Relaxed point defects in YSb3Te6 (R-3m)

Each is one defect in a periodic cell, named by the atoms that it adds and removes. Nearby atoms may have rearranged, and its site needn't be the most stable one. Unless it was free, the lattice is the bulk crystal's, which may come from another functional.

One Te vacancy (Sb18Te35Y6, charge +2), relaxed in r2SCAN+rVV10:
59
Lattice="-4.3008 -2.4831 -10.4831 8.6016 4.9661 -10.4831 0 -14.8984 0" pbc="T T T"
Y 4.315 -7.465 -19.139
Sb 4.28 0.039 -18.907
Te 4.321 -9.931 -17.265
Te 2.175 -6.247 -17.284
Te 2.153 -13.652 -17.238
Te 4.258 -2.453 -17.22
Te 0.008 -4.968 -14.297
Te 2.113 -8.675 -14.153
Te 6.485 -8.659 -14.164
Te 4.313 -5.027 -14.219
Te 6.45 -1.276 -14.157
Te -0.018 -12.39 -14.142
Te 2.16 -1.265 -14.144
Sb -2.213 -11.126 -12.606
Sb -0.053 -7.415 -12.611
Sb 2.156 -3.798 -12.607
Sb 6.457 -3.783 -12.608
Sb -2.089 -3.698 -12.63
Sb 1.91 -11.045 -12.424
Sb 6.695 -11.031 -12.45
Sb 4.295 -0.269 -12.433
Y 0 -14.895 -12.332
Y 4.296 -7.461 -12.325
Te -0.006 -9.926 -10.571
Te 4.302 -2.485 -10.576
Te -2.15 -13.644 -10.518
Te -2.157 -6.193 -10.498
Te 2.144 -6.195 -10.503
Te 6.457 -6.215 -10.5
Te 0.009 -2.482 -10.518
Te 2.127 -13.666 -10.436
Te 4.3 -9.908 -10.444
Te 6.471 1.235 -10.444
Y 4.324 -12.397 -8.652
Y -0.009 -4.938 -8.654
Sb -0.002 -12.383 -8.421
Sb 2.112 -8.707 -8.433
Sb 6.47 -8.724 -8.422
Sb 2.173 -1.253 -8.425
Sb 6.412 -1.26 -8.435
Sb -2.121 -16.12 -8.335
Sb -2.209 -8.656 -8.304
Sb 4.294 -5.03 -8.307
Te -2.181 -11.178 -6.756
Te 2.157 -11.173 -6.816
Te -0.022 -7.401 -6.799
Te -2.141 -3.7 -6.78
Te 2.13 -3.74 -6.754
Te 4.297 0.012 -6.82
Te 0.028 -14.88 -6.747
Te 4.302 -7.495 -6.735
Te 0.002 -9.92 -3.814
Te 2.211 1.276 -3.773
Te 2.098 -6.162 -3.739
Te 0.046 -2.465 -3.681
Sb 0.051 -12.373 -2.15
Y -0.014 -4.958 -1.841
Te -0.009 -14.9 -0.116
Te 0.007 -7.453 -0.018

One Te vacancy (Sb18Te35Y6, charge -2), relaxed in r2SCAN+rVV10:
59
Lattice="-4.3008 -2.4831 -10.4831 8.6016 4.9661 -10.4831 0 -14.8984 0" pbc="T T T"
Y 4.307 -7.439 -19.098
Sb 4.301 0.017 -18.898
Te 4.297 -9.891 -17.265
Te 2.184 -6.187 -17.287
Te 4.311 -2.469 -17.294
Te 2.2 -13.627 -17.206
Te 2.181 -8.76 -14.162
Te 6.456 -8.669 -14.208
Te 0.019 -4.966 -14.176
Te 4.301 -4.999 -14.16
Te 6.402 -1.177 -14.161
Te 0.009 -12.434 -14.13
Te 2.133 -1.222 -14.132
Sb 6.375 -11.212 -12.893
Sb 2.178 -11.299 -12.586
Sb 4.202 0.091 -12.591
Sb -2.134 -11.155 -12.513
Sb 0.016 -7.51 -12.545
Sb -2.17 -3.711 -12.545
Sb 2.17 -3.714 -12.51
Sb 6.405 -3.677 -12.546
Y -0.011 -14.902 -12.312
Y 4.301 -7.487 -12.339
Te 8.498 -9.99 -10.557
Te -2.141 -13.64 -10.455
Te 0.071 -9.987 -10.528
Te 4.335 -9.939 -10.464
Te -2.137 -6.215 -10.501
Te 2.159 -6.223 -10.482
Te 6.447 -6.187 -10.5
Te 0.015 -2.478 -10.456
Te 8.589 -2.463 -10.483
Te 4.288 -2.39 -10.527
Te 6.463 1.279 -10.465
Te 2.137 1.233 -10.411
Y 0.01 -4.959 -8.617
Y 4.372 2.525 -8.595
Sb -2.394 -16.277 -8.539
Sb 2.192 -8.747 -8.466
Sb 6.421 -1.168 -8.467
Sb -0.007 -12.465 -8.361
Sb -2.021 -8.744 -8.438
Sb 6.457 -8.693 -8.415
Sb 4.317 -4.815 -8.438
Sb 2.098 -1.219 -8.363
Te -0.043 -14.921 -6.776
Te 2.214 -11.193 -6.79
Te 0.028 -7.423 -6.804
Te 4.312 -7.444 -6.811
Te -2.116 -3.743 -6.782
Te 4.31 0.066 -6.789
Te -2.161 -11.176 -6.749
Te 2.137 -3.728 -6.75
Te 2.178 -13.637 -3.704
Te 0.007 -9.916 -3.696
Te 2.118 -6.181 -3.679
Te 0.017 -2.482 -3.723
Sb -0.003 -12.435 -2.061
Y -0.034 -4.941 -1.856

One Te vacancy (Sb18Te35Y6, charge -1, atomic moments summing to 0.5 μB), relaxed in r2SCAN+rVV10:
59
Lattice="-4.3008 -2.4831 -10.4831 8.6016 4.9661 -10.4831 0 -14.8984 0" pbc="T T T"
Y 4.302 -7.453 -19.111
Sb 4.286 0.008 -18.905
Te 4.3 -9.922 -17.279
Te 2.172 -6.202 -17.292
Te 4.304 -2.467 -17.28
Te 2.178 -13.636 -17.224
Te 2.171 -8.749 -14.168
Te 6.456 -8.667 -14.185
Te 0.017 -4.968 -14.194
Te 4.307 -5.001 -14.176
Te 6.408 -1.191 -14.167
Te 0.013 -12.428 -14.141
Te 2.142 -1.221 -14.138
Sb 6.45 -11.172 -12.717
Sb 2.16 -11.257 -12.577
Sb 0.008 -7.499 -12.557
Sb -2.155 -3.703 -12.56
Sb 6.409 -3.689 -12.556
Sb 4.232 0.058 -12.584
Sb -2.13 -11.144 -12.534
Sb 2.183 -3.719 -12.532
Y -0.004 -14.897 -12.319
Y 4.289 -7.478 -12.338
Te -2.146 -13.637 -10.479
Te 0.056 -9.975 -10.523
Te 4.314 -9.942 -10.476
Te 8.564 -9.948 -10.522
Te -2.145 -6.216 -10.501
Te 2.15 -6.22 -10.478
Te 6.443 -6.193 -10.501
Te 0.014 -2.484 -10.48
Te 8.589 -2.472 -10.478
Te 4.29 -2.404 -10.523
Te 6.447 1.262 -10.478
Te 2.137 1.235 -10.429
Y 4.34 -12.391 -8.61
Y -0.004 -4.957 -8.627
Sb -2.303 -16.226 -8.509
Sb 2.16 -8.719 -8.452
Sb 0.004 -12.428 -8.366
Sb -2.05 -8.749 -8.432
Sb 6.447 -8.698 -8.42
Sb 4.297 -4.845 -8.436
Sb 2.136 -1.227 -8.366
Sb 6.429 -1.211 -8.449
Te -0.018 -14.905 -6.766
Te 2.188 -11.195 -6.787
Te 4.308 -7.453 -6.799
Te 0.013 -7.426 -6.807
Te -2.147 -3.729 -6.797
Te 4.295 0.046 -6.785
Te -2.172 -11.189 -6.749
Te 2.126 -3.729 -6.749
Te 2.185 -13.633 -3.718
Te 0.004 -9.913 -3.71
Te 2.12 -6.178 -3.693
Te 0.02 -2.487 -3.702
Sb 0.014 -12.426 -2.075
Y -0.033 -4.957 -1.855

One Y vacancy (Sb18Te36Y5, charge -3), relaxed in r2SCAN+rVV10:
59
Lattice="-4.3008 -2.4831 -10.4831 8.6016 4.9661 -10.4831 0 -14.8984 0" pbc="T T T"
Y 4.307 -7.441 -19.16
Sb 4.191 0.063 -18.86
Te 4.318 -9.898 -17.319
Te 2.159 -6.245 -17.317
Te 4.253 -2.455 -17.255
Te 2.134 1.226 -17.225
Te 0.022 -12.448 -14.159
Te 2.18 -8.7 -14.206
Te 6.425 -8.693 -14.163
Te 0.003 -4.966 -14.239
Te 4.303 -4.981 -14.18
Te 2.136 -1.21 -14.158
Te 6.467 -1.217 -14.204
Te 4.309 2.485 -14.146
Sb -2.11 -11.163 -12.553
Sb 0.024 -7.473 -12.576
Sb -2.183 -3.724 -12.574
Sb 2.181 -3.698 -12.556
Sb 6.44 -3.703 -12.575
Sb 2.159 -11.182 -12.451
Sb 4.311 0.011 -12.456
Sb 6.444 3.719 -12.431
Y 4.293 -7.493 -12.327
Y 0.027 0.012 -12.309
Te -2.155 -13.652 -10.511
Te -0.009 -9.931 -10.489
Te 4.3 -9.936 -10.496
Te -2.141 -6.204 -10.513
Te 2.148 -6.206 -10.516
Te 6.459 -6.21 -10.513
Te -4.29 -2.48 -10.492
Te 0.003 -2.495 -10.512
Te 4.298 -2.496 -10.483
Te 2.161 1.245 -10.483
Te 6.452 1.238 -10.5
Y 0.012 -4.969 -8.676
Sb -2.175 -16.152 -8.46
Sb 0.122 -12.36 -8.385
Sb 2.138 -8.84 -8.402
Sb 6.446 -8.83 -8.383
Sb -2.16 -8.7 -8.411
Sb 4.292 -4.971 -8.412
Sb 2.26 -1.171 -8.385
Sb 6.311 -1.178 -8.411
Te -2.195 -11.173 -6.794
Te 2.202 -11.213 -6.789
Te 4.303 -7.511 -6.767
Te -0.027 -7.428 -6.829
Te 2.13 -3.767 -6.791
Te -2.107 -3.727 -6.834
Te 0.036 0.018 -6.78
Te 4.292 0.064 -6.795
Te -0.003 -9.933 -3.754
Te 2.145 -6.202 -3.697
Te -0.011 -2.506 -3.684
Te 2.171 1.247 -3.727
Sb -0.009 -12.453 -2.09
Y -0.034 -4.951 -1.845
Te 0.001 -7.453 -0.035

One Y vacancy (Sb18Te36Y5, charge -2, atomic moments summing to 0.6 μB), relaxed in r2SCAN+rVV10:
59
Lattice="-4.3008 -2.4831 -10.4831 8.6016 4.9661 -10.4831 0 -14.8984 0" pbc="T T T"
Y 4.304 -7.448 -19.169
Sb 4.179 0.055 -18.859
Te 4.311 -9.91 -17.326
Te 2.161 -6.255 -17.311
Te 4.258 -2.464 -17.248
Te 2.119 1.217 -17.218
Te 0.018 -12.44 -14.171
Te 2.18 -8.701 -14.208
Te 6.434 -8.696 -14.161
Te 0.011 -4.962 -14.247
Te 4.32 -4.984 -14.186
Te 2.141 -1.217 -14.175
Te 6.461 -1.216 -14.209
Te 4.315 2.492 -14.155
Sb -2.106 -11.158 -12.568
Sb 0.023 -7.474 -12.58
Sb -2.18 -3.72 -12.58
Sb 2.19 -3.696 -12.572
Sb 6.441 -3.699 -12.581
Sb 2.166 -11.179 -12.458
Sb 4.311 0.017 -12.463
Sb 6.448 3.72 -12.427
Y 4.296 -7.498 -12.323
Y 0.031 0.013 -12.303
Te -2.145 -13.643 -10.51
Te -0.007 -9.927 -10.49
Te 4.284 -9.945 -10.497
Te -2.147 -6.205 -10.511
Te 2.148 -6.209 -10.512
Te 6.456 -6.212 -10.512
Te -4.291 -2.481 -10.491
Te 0.016 -2.492 -10.512
Te 4.305 -2.495 -10.487
Te 2.169 1.25 -10.476
Te 6.435 1.228 -10.498
Y 0.007 -4.966 -8.683
Sb -2.182 -1.261 -8.462
Sb 0.121 -12.356 -8.376
Sb 2.134 -8.827 -8.383
Sb 6.439 -8.835 -8.381
Sb -2.153 -8.703 -8.416
Sb 4.29 -4.966 -8.417
Sb 2.262 -1.171 -8.376
Sb 6.324 -1.19 -8.391
Te -2.194 -11.186 -6.796
Te 2.192 -11.203 -6.755
Te 4.301 -7.504 -6.762
Te -0.033 -7.42 -6.823
Te 2.121 -3.756 -6.793
Te -2.122 -3.73 -6.841
Te 0.031 0.016 -6.782
Te 4.299 0.047 -6.763
Te 0.009 -9.93 -3.767
Te 2.147 -6.189 -3.7
Te -0.011 -2.498 -3.683
Te 2.171 1.25 -3.734
Sb -0.006 -12.45 -2.094
Y -0.041 -4.947 -1.841
Te -0.002 -7.45 -0.03

One Sb vacancy (Sb17Te36Y6, charge -3), relaxed in r2SCAN+rVV10:
59
Lattice="-4.3008 -2.4831 -10.4831 8.6016 4.9661 -10.4831 0 -14.8984 0" pbc="T T T"
Y 4.318 -7.549 -19.093
Sb 4.178 0.064 -18.796
Te 4.247 -9.941 -17.337
Te 2.176 -6.258 -17.297
Te 4.307 -2.528 -17.29
Te 2.12 1.181 -17.222
Te 0.018 -12.442 -14.174
Te 4.31 -12.404 -14.201
Te 2.2 -8.677 -14.196
Te 6.444 -8.669 -14.17
Te 0.018 -4.965 -14.202
Te 2.133 -1.258 -14.179
Te 6.48 -1.217 -14.206
Te 4.313 -5.015 -14.15
Sb 0.002 -7.445 -12.578
Sb 4.331 -0.052 -12.563
Sb -2.068 -11.151 -12.534
Sb 2.199 -11.121 -12.508
Sb 6.469 -11.137 -12.527
Sb 6.434 -3.787 -12.503
Sb 2.147 -3.699 -12.542
Sb -2.272 -3.637 -12.458
Y 4.324 -7.462 -12.304
Y 0.019 0.005 -12.342
Te -2.121 -13.647 -10.499
Te 0.01 -9.934 -10.527
Te 4.325 -9.932 -10.517
Te 8.571 -9.913 -10.525
Te -2.148 -6.203 -10.505
Te 2.141 -6.21 -10.481
Te 6.466 -6.2 -10.526
Te 0.006 -2.482 -10.523
Te 4.3 -2.479 -10.515
Te 6.445 1.232 -10.498
Te 2.177 1.255 -10.476
Y -0.018 -4.943 -8.661
Y 4.392 -12.348 -8.597
Sb 6.395 -1.316 -8.481
Sb -2.313 -16.096 -8.372
Sb 0.038 -12.354 -8.446
Sb -2.114 -8.702 -8.439
Sb 2.199 -8.636 -8.377
Sb 2.161 -1.252 -8.416
Sb 4.271 -5.032 -8.348
Te 4.333 -7.476 -6.87
Te 0.017 -14.884 -6.798
Te -2.16 -11.161 -6.806
Te 2.192 -11.164 -6.793
Te -0.024 -7.401 -6.817
Te -2.151 -3.729 -6.81
Te 2.096 -3.725 -6.772
Te 4.284 0.007 -6.836
Te 2.179 -13.638 -3.693
Te 0.005 -9.929 -3.712
Te 2.13 -6.189 -3.688
Te 0.003 -2.5 -3.666
Sb -0.022 -12.442 -2.043
Y -0.008 -4.983 -1.854
Te 0.003 -7.472 -0.004

One interstitial Te atom (Sb18Te37Y6, charge -2), loosely relaxed in r2SCAN+rVV10:
61
Lattice="-4.3008 -2.4831 -10.4831 8.6016 4.9661 -10.4831 0 -14.8984 0" pbc="T T T"
Te 4.252 -12.395 -20.897
Y 4.418 -7.675 -19.073
Sb 4.022 -0.072 -19.022
Te 2.218 -6.324 -17.306
Te 4.195 -2.647 -17.333
Te 1.985 1.092 -17.23
Te 3.941 -10.003 -17.023
Te 5.934 0.047 -16.862
Te 0.048 -12.504 -14.257
Te 2.091 -8.659 -14.174
Te 2.095 -1.307 -14.197
Te 4.271 2.374 -14.244
Te 6.354 -8.733 -14.125
Te 4.294 -5.041 -14.085
Te -0.038 -4.885 -14.141
Te 6.534 -1.46 -13.953
Sb -2.1 -11.162 -12.749
Sb 2.143 -11.199 -12.615
Sb -0.071 -7.411 -12.557
Sb 4.273 -0.093 -12.609
Sb 2.105 -3.729 -12.46
Sb 6.379 -3.879 -12.357
Sb -2.168 -3.671 -12.353
Y -0.041 -0.046 -12.376
Sb 6.527 3.755 -12.417
Y 4.205 -7.476 -12.26
Te -2.134 -13.423 -10.774
Te -0.043 -9.877 -10.609
Te 6.305 1.112 -10.56
Te 2.131 1.196 -10.566
Te 4.227 -9.997 -10.487
Te 4.285 -2.585 -10.478
Te -4.269 -10.068 -10.44
Te 6.435 -6.373 -10.389
Te -2.167 -6.181 -10.382
Te 2.053 -6.167 -10.416
Te 0.013 -2.448 -10.44
Y 4.239 2.399 -8.668
Sb 0.023 -12.252 -8.564
Sb 2.056 -8.707 -8.478
Sb 6.357 -1.447 -8.492
Sb -2.536 -15.486 -8.411
Sb -2.163 -8.746 -8.427
Sb 4.305 -4.987 -8.409
Sb 2.184 -1.28 -8.425
Sb 6.287 -8.782 -8.257
Y -0.19 -4.802 -8.348
Te 0.069 -14.658 -6.908
Te 2.136 -11.189 -6.857
Te -2.126 -11.238 -6.802
Te 0.019 -7.489 -6.814
Te 2.252 -3.73 -6.767
Te 4.319 -0.047 -6.817
Te 4.141 -7.491 -6.709
Te -1.284 -2.58 -6.535
Te -0.029 -9.993 -3.774
Te 2.063 -5.988 -3.752
Te 2.125 1.187 -3.718
Te 0.058 -2.535 -3.427
Sb -0.023 -12.445 -2.166
Y 0.034 -5.051 -1.712

One interstitial Y atom (Sb18Te36Y7, charge +3), relaxed in r2SCAN+rVV10:
61
Lattice="-4.3008 -2.4831 -10.4831 8.6016 4.9661 -10.4831 0 -14.8984 0" pbc="T T T"
Sb 4.343 0.039 -19.225
Y 4.293 -7.403 -19.117
Te 2.051 -13.641 -17.357
Te 4.267 -2.555 -17.394
Te 4.307 -9.872 -17.268
Te 2.133 -6.228 -17.268
Y 4.304 0.003 -15.744
Te -0.023 -12.44 -14.164
Te 2.171 -8.723 -14.223
Te 6.467 -8.674 -14.192
Te 0.02 -5 -14.23
Te 4.292 -5.028 -14.187
Te 4.332 -12.356 -14.056
Te 2.087 -1.26 -14.057
Te 6.537 -1.256 -14.096
Sb -2.138 -11.105 -12.555
Sb 0.029 -7.535 -12.63
Sb -2.127 -3.686 -12.625
Sb 2.036 -11.161 -12.528
Sb 2.166 -3.891 -12.511
Sb 6.391 -3.804 -12.508
Sb 6.646 3.825 -12.486
Y -0.083 -14.897 -12.313
Y 4.308 -7.499 -12.34
Sb 4.261 -0.044 -12.246
Te -4.253 -17.328 -10.523
Te 2.098 -13.669 -10.477
Te -2.161 -13.618 -10.455
Te 4.326 -9.952 -10.469
Te -0.001 -9.933 -10.487
Te -2.101 -6.2 -10.494
Te 2.16 -6.247 -10.522
Te 6.452 -6.211 -10.488
Te -0.001 -2.484 -10.487
Te 4.252 -2.543 -10.451
Te 8.58 -2.467 -10.504
Te 6.452 1.241 -10.485
Y 4.244 -12.435 -8.656
Y 0.086 -4.972 -8.66
Sb -2.169 -15.976 -8.467
Sb 6.513 -8.62 -8.458
Sb 6.258 -1.344 -8.492
Sb -0.025 -12.335 -8.353
Sb 2.139 -8.761 -8.42
Sb -2.04 -8.712 -8.434
Sb 4.284 -4.99 -8.333
Sb 2.122 -1.279 -8.349
Te -2.073 -3.703 -6.919
Te 2.166 -11.177 -6.76
Te 4.324 -7.485 -6.766
Te 0.023 -7.427 -6.805
Te 4.259 0.006 -6.786
Te -0.025 -14.864 -6.744
Te -2.168 -11.153 -6.749
Te 2.132 -3.747 -6.705
Te 2.175 -13.637 -3.787
Te -0.022 -9.903 -3.725
Te 2.13 -6.206 -3.734
Te 0.042 -2.494 -3.707
Sb 0.018 -12.395 -2.163
Y 0.053 -4.95 -1.836

One interstitial Y atom (Sb18Te36Y7, charge +2, atomic moments summing to 0.5 μB), relaxed in r2SCAN+rVV10:
61
Lattice="-4.3008 -2.4831 -10.4831 8.6016 4.9661 -10.4831 0 -14.8984 0" pbc="T T T"
Y 4.301 -7.408 -19.12
Sb 4.293 -0.005 -19.024
Te 1.955 -13.592 -17.258
Te 4.304 -9.872 -17.272
Te 2.129 -6.234 -17.289
Te 4.276 -2.622 -17.346
Y 4.303 0 -15.736
Te -0.031 -12.432 -14.161
Te 2.161 -8.718 -14.21
Te 6.469 -8.669 -14.168
Te 0.014 -4.997 -14.213
Te 4.294 -5.028 -14.185
Te 6.645 -1.306 -14.194
Te 4.326 -12.282 -14.11
Te 2.012 -1.29 -14.138
Sb -0.012 -7.513 -12.593
Sb -2.139 -3.689 -12.599
Sb -2.145 -11.119 -12.543
Sb 2.036 -11.146 -12.531
Sb 2.176 -3.862 -12.519
Sb 6.399 -3.781 -12.523
Sb 6.645 3.822 -12.462
Sb 4.309 0.005 -12.439
Y -0.055 -14.898 -12.318
Y 4.298 -7.494 -12.337
Te -2.153 -13.634 -10.462
Te 4.323 -9.95 -10.471
Te 0 -9.935 -10.487
Te -2.134 -6.194 -10.479
Te 2.152 -6.232 -10.514
Te 6.451 -6.209 -10.488
Te -4.259 -2.467 -10.495
Te -0.001 -2.485 -10.488
Te 4.259 -2.501 -10.48
Te 8.581 -2.468 -10.503
Te 2.134 1.226 -10.493
Te 6.452 1.24 -10.487
Y 0.058 -4.972 -8.657
Y 4.258 -12.434 -8.649
Sb -2.176 -16.004 -8.454
Sb 6.261 -1.342 -8.514
Sb 0.011 -12.357 -8.382
Sb -2.037 -8.726 -8.438
Sb 2.145 -8.748 -8.432
Sb 6.501 -8.637 -8.45
Sb 4.277 -4.96 -8.378
Sb 2.134 -1.279 -8.376
Te -0.014 -14.871 -6.757
Te -2.161 -11.156 -6.763
Te 2.159 -11.181 -6.772
Te 4.324 -7.469 -6.787
Te 0.031 -7.434 -6.809
Te -2.004 -3.68 -6.843
Te 4.262 0 -6.797
Te 2.132 -3.748 -6.727
Te 2.171 -13.639 -3.768
Te -0.023 -9.916 -3.705
Te 2.138 -6.205 -3.723
Te 0.038 -2.489 -3.698
Sb 0.023 -12.427 -2.119
Y 0.044 -4.95 -1.842

One interstitial Sb atom (Sb19Te36Y6, charge +5), loosely relaxed in r2SCAN+rVV10:
61
Lattice="-4.3008 -2.4831 -10.4831 8.6016 4.9661 -10.4831 0 -14.8984 0" pbc="T T T"
Te 4.226 2.441 -20.842
Y 4.343 -7.507 -19.071
Sb 4.262 -0.05 -18.808
Te 4.247 -9.967 -17.252
Te 4.327 -2.591 -17.256
Te 2.226 -6.239 -17.234
Te 2.127 1.229 -17.158
Te 2.169 -8.692 -14.268
Te 6.459 -1.225 -14.262
Te 0.034 -12.434 -14.249
Te 4.294 -12.415 -14.238
Te 6.415 -8.659 -14.157
Te 4.311 -4.986 -14.211
Te -0.019 -4.948 -14.179
Te 2.152 -1.201 -14.247
Sb 0.01 -7.494 -12.662
Sb 6.418 -3.693 -12.657
Sb -2.045 -11.157 -12.634
Sb 6.394 -11.205 -12.603
Sb 2.125 -11.134 -12.594
Sb 2.219 -3.64 -12.634
Sb 4.322 -0.039 -12.593
Sb -2.224 -4.041 -12.37
Y 0.166 -14.801 -12.265
Y 4.255 -7.439 -12.335
Te -2.132 -13.675 -10.474
Te -4.206 -10.006 -10.468
Te 0.012 -9.891 -10.505
Te 4.293 -9.891 -10.51
Te 2.134 -6.087 -10.468
Te -0.009 -2.454 -10.474
Te 4.34 -2.491 -10.506
Te 6.483 1.217 -10.512
Te 2.234 1.291 -10.467
Te -2.135 -6.314 -10.439
Te 6.366 -6.141 -10.441
Y 4.424 -12.343 -8.68
Sb -2.453 -16.31 -8.555
Sb -0.105 -12.312 -8.634
Sb 2.061 -8.359 -8.589
Y -0.027 -4.897 -8.589
Sb 6.691 -1.48 -8.594
Sb 2.183 -1.382 -8.634
Sb -2.062 -8.754 -8.292
Sb 6.387 -8.698 -8.325
Sb 4.291 -4.856 -8.293
Te 2.178 -10.979 -6.972
Te 4.482 -0.07 -6.974
Te 0.005 -7.363 -6.75
Te 4.223 -7.37 -6.774
Te -2.203 -3.747 -6.775
Te 0.004 0 -6.842
Te -2.12 -11.222 -6.741
Te 2.127 -3.668 -6.74
Sb 2.264 1.308 -5.889
Te 0.005 -9.956 -3.694
Te 2.133 -6.188 -3.73
Te 0.009 -2.527 -3.674
Te 2.1 1.211 -3.169
Sb -0.309 -12.32 -1.889
Y -0.015 -5.009 -1.851

One interstitial Sb atom (Sb19Te36Y6, charge +3), relaxed in r2SCAN+rVV10:
61
Lattice="-4.3008 -2.4831 -10.4831 8.6016 4.9661 -10.4831 0 -14.8984 0" pbc="T T T"
Y 4.294 -7.436 -19.051
Sb 4.428 -0.055 -18.97
Te 2.191 1.267 -17.397
Te 4.243 -9.92 -17.257
Te 4.329 -2.521 -17.282
Te 2.164 -6.191 -17.238
Sb 0.005 0.003 -15.726
Te 2.18 -8.702 -14.261
Te 6.453 -1.209 -14.253
Te 4.342 -12.39 -14.197
Te 6.469 -8.635 -14.197
Te 0.021 -5.004 -14.172
Te 4.28 -4.968 -14.213
Te -0.092 -12.42 -14.014
Te 2.101 -1.317 -14.011
Sb 0.027 -7.552 -12.619
Sb 6.373 -3.651 -12.615
Sb 6.544 3.779 -12.571
Sb -2.235 -11.065 -12.453
Sb 2.22 -11.112 -12.517
Sb -2.162 -3.858 -12.484
Sb 2.203 -3.849 -12.451
Sb 4.39 0.033 -12.513
Y 4.294 -7.437 -12.401
Y -0.043 -14.921 -12.175
Te 4.308 -9.889 -10.571
Te 6.497 1.229 -10.569
Te 0.011 -9.952 -10.487
Te -2.114 -6.267 -10.486
Te 2.15 -6.207 -10.485
Te 6.416 -6.145 -10.484
Te 4.29 -2.46 -10.484
Te 2.151 1.242 -10.484
Te -2.194 -13.639 -10.4
Te -0.008 -2.524 -10.397
Y 4.344 2.509 -8.793
Y 0.007 -4.977 -8.568
Sb -0.086 -12.444 -8.455
Sb 2.097 -8.566 -8.52
Sb 6.462 -8.552 -8.487
Sb 2.082 -1.302 -8.451
Sb 6.534 -1.349 -8.518
Sb -2.244 -16.19 -8.4
Sb -2.072 -8.761 -8.355
Sb 4.275 -4.862 -8.351
Te 2.201 -11.095 -6.955
Te 4.395 0.008 -6.955
Te 0.021 -7.447 -6.756
Te 4.28 -7.408 -6.798
Te -2.167 -3.776 -6.774
Te -0.039 -0.022 -6.773
Te -2.151 -11.201 -6.716
Te 2.122 -3.713 -6.708
Te -0.027 -9.892 -3.691
Te 2.138 -6.223 -3.731
Te 0.057 -2.493 -3.712
Te 2.112 1.219 -3.574
Sb -0.123 -12.357 -2.003
Y 0.009 -4.977 -1.917
Te 0.002 -14.896 -0.002
Te 0 -7.448 -0.002

One interstitial Sb atom (Sb19Te36Y6, charge +4, atomic moments summing to 0.6 μB), loosely relaxed in r2SCAN+rVV10:
61
Lattice="-4.3008 -2.4831 -10.4831 8.6016 4.9661 -10.4831 0 -14.8984 0" pbc="T T T"
Te 4.22 -12.46 -20.859
Y 4.335 -7.494 -19.082
Sb 4.26 -0.049 -18.817
Te 4.254 -9.964 -17.262
Te 4.323 -2.587 -17.254
Te 2.135 -13.663 -17.158
Te 2.217 -6.23 -17.249
Te 2.166 -8.678 -14.264
Te 6.466 -1.23 -14.262
Te 0.043 -12.441 -14.229
Te 6.426 -8.664 -14.156
Te 4.309 -4.983 -14.21
Te -0.024 -4.941 -14.185
Te 2.145 -1.192 -14.233
Te 4.312 2.491 -14.232
Sb 0.013 -7.484 -12.655
Sb 6.429 -3.694 -12.654
Sb -2.055 -11.161 -12.621
Sb 6.407 -11.196 -12.582
Sb 2.138 -11.123 -12.589
Sb 2.212 -3.646 -12.62
Sb 4.331 -0.037 -12.589
Sb -2.222 -4.029 -12.362
Y 4.261 -7.441 -12.344
Y 0.17 0.098 -12.244
Te -2.134 -13.668 -10.472
Te 2.24 -13.603 -10.455
Te -4.204 -10.004 -10.5
Te 0.01 -9.901 -10.519
Te 4.295 -9.897 -10.511
Te 2.136 -6.086 -10.498
Te -0.005 -2.462 -10.471
Te 4.334 -2.489 -10.521
Te 6.478 1.22 -10.514
Te -2.142 -6.32 -10.436
Te 6.358 -6.142 -10.438
Y 4.418 -12.345 -8.66
Sb -0.095 -12.314 -8.614
Sb 2.067 -8.395 -8.601
Y -0.022 -4.912 -8.599
Sb 6.667 -1.46 -8.604
Sb 2.19 -1.373 -8.617
Sb -2.436 -16.302 -8.545
Sb -2.077 -8.753 -8.312
Sb 6.386 -8.697 -8.333
Sb 4.285 -4.866 -8.312
Te 2.175 -10.964 -6.969
Te 4.492 -0.081 -6.969
Te -0.038 -0.027 -6.866
Te 0.01 -7.379 -6.769
Te 4.222 -7.374 -6.772
Te -2.199 -3.744 -6.784
Te -2.133 -11.216 -6.747
Te 2.122 -3.683 -6.748
Sb 2.238 -13.603 -5.861
Te 0.008 -9.967 -3.704
Te 2.136 -6.193 -3.728
Te 0.009 -2.513 -3.671
Te 2.113 1.216 -3.114
Sb -0.297 -12.325 -1.882
Y -0.013 -5.003 -1.862
